Relaxed point defects in Y3Ge5 (Fdd2)

Each is one defect in a periodic cell, named by the atoms that it adds and removes. Nearby atoms may have rearranged, and its site needn't be the most stable one. Unless it was free, the lattice is the bulk crystal's, which may come from another functional.

Rh in place of one Y atom (Ge30RhY17), relaxed in r2SCAN:
48
Lattice="-8.6547 0 6.8747 0 8.6757 -6.8747 -17.3095 17.3514 -13.7494" pbc="T T T"
Ge -17.007 20.516 -15.006
Ge -20.473 22.862 -15.037
Y -11.506 17.34 -13.733
Y -17.239 17.429 -13.74
Y -20.074 20.253 -13.658
Y -23.125 23.14 -13.64
Ge -17.318 20.22 -12.52
Ge -13.234 16.237 -11.581
Ge -15.578 18.583 -11.52
Ge -24.417 21.739 -11.134
Y -12.932 13.034 -10.268
Y -7.165 13.044 -10.288
Y -15.874 15.957 -10.211
Y -18.696 18.774 -10.237
Ge -18.701 15.845 -9.165
Ge -12.906 15.867 -9.106
Ge -21.616 18.906 -9.084
Ge -11.155 11.915 -8.154
Ge -5.33 11.907 -8.149
Ge -14.681 14.195 -8.148
Ge -8.951 13.708 -8.007
Ge -23.055 17.366 -7.706
Ge -17.287 17.236 -7.643
Rh -9.017 10.953 -7.368
Y -5.728 8.721 -6.839
Y -14.342 11.597 -6.736
Y -17.341 14.458 -6.739
Ge -6.772 11.44 -6.091
Ge -11.513 11.522 -5.679
Ge -20.181 14.483 -5.667
Ge -14.343 14.546 -5.659
Ge -9.667 9.937 -4.89
Ge -1.734 7.558 -4.784
Ge -7.44 7.494 -4.672
Ge -18.709 13.046 -4.129
Ge -12.932 13.064 -4.142
Y -1.379 4.36 -3.43
Y -10.088 7.278 -3.317
Y -4.36 7.327 -3.348
Y -12.887 10.141 -3.324
Ge -10.089 10.174 -2.284
Ge -7.23 7.141 -2.183
Ge -15.853 10.264 -2.154
Ge -11.476 8.667 -0.695
Y -11.566 5.769 0.123
Ge -8.599 5.919 1.189
Ge -4.209 1.383 2.206
Y -7.116 1.476 3.53

Rh in place of one Ge atom (Ge29RhY18), relaxed in r2SCAN:
48
Lattice="-8.6547 0 6.8747 0 8.6757 -6.8747 -17.3095 17.3514 -13.7494" pbc="T T T"
Ge -16.895 20.621 -15.076
Ge -20.426 22.852 -14.995
Y -25.929 25.957 -13.696
Y -20.135 20.244 -13.622
Ge -17.321 20.143 -12.593
Ge -13.28 16.222 -11.635
Ge -15.506 18.514 -11.601
Ge -24.491 21.634 -11.008
Y -12.956 12.992 -10.289
Y -18.665 18.714 -10.258
Y -15.895 15.889 -10.236
Ge -18.673 15.797 -9.113
Ge -12.916 15.856 -9.135
Ge -21.621 18.803 -9.081
Ge -11.155 11.838 -8.217
Ge -5.478 11.792 -8.138
Ge -14.628 14.21 -8.085
Rh -17.245 17.294 -7.892
Ge -23.053 17.27 -7.589
Y -20.075 17.317 -6.861
Y -8.558 11.48 -6.757
Y -14.364 11.56 -6.789
Y -11.585 14.417 -6.799
Y -17.35 14.447 -6.743
Ge -11.614 11.524 -5.756
Ge -20.184 14.498 -5.642
Ge -14.483 14.577 -5.595
Ge -8.442 8.457 -5.49
Ge -1.711 7.394 -4.706
Ge -10.001 10.07 -4.525
Ge -18.677 13.042 -4.206
Ge -12.966 13.003 -4.244
Y -1.445 4.33 -3.414
Y -15.825 12.944 -3.418
Y -4.323 7.204 -3.313
Y -10.101 7.273 -3.304
Y -12.901 10.096 -3.323
Ge -7.117 7.17 -2.34
Ge -15.892 10.17 -2.265
Ge -10.072 10.194 -2.096
Ge -8.837 5.515 -1.259
Ge -11.536 8.645 -0.721
Y -14.439 8.668 -0.025
Y -5.813 5.719 0.084
Ge -5.781 2.824 1.215
Ge -8.604 5.762 1.208
Ge -4.087 1.15 2.194
Y -7.153 1.349 3.576
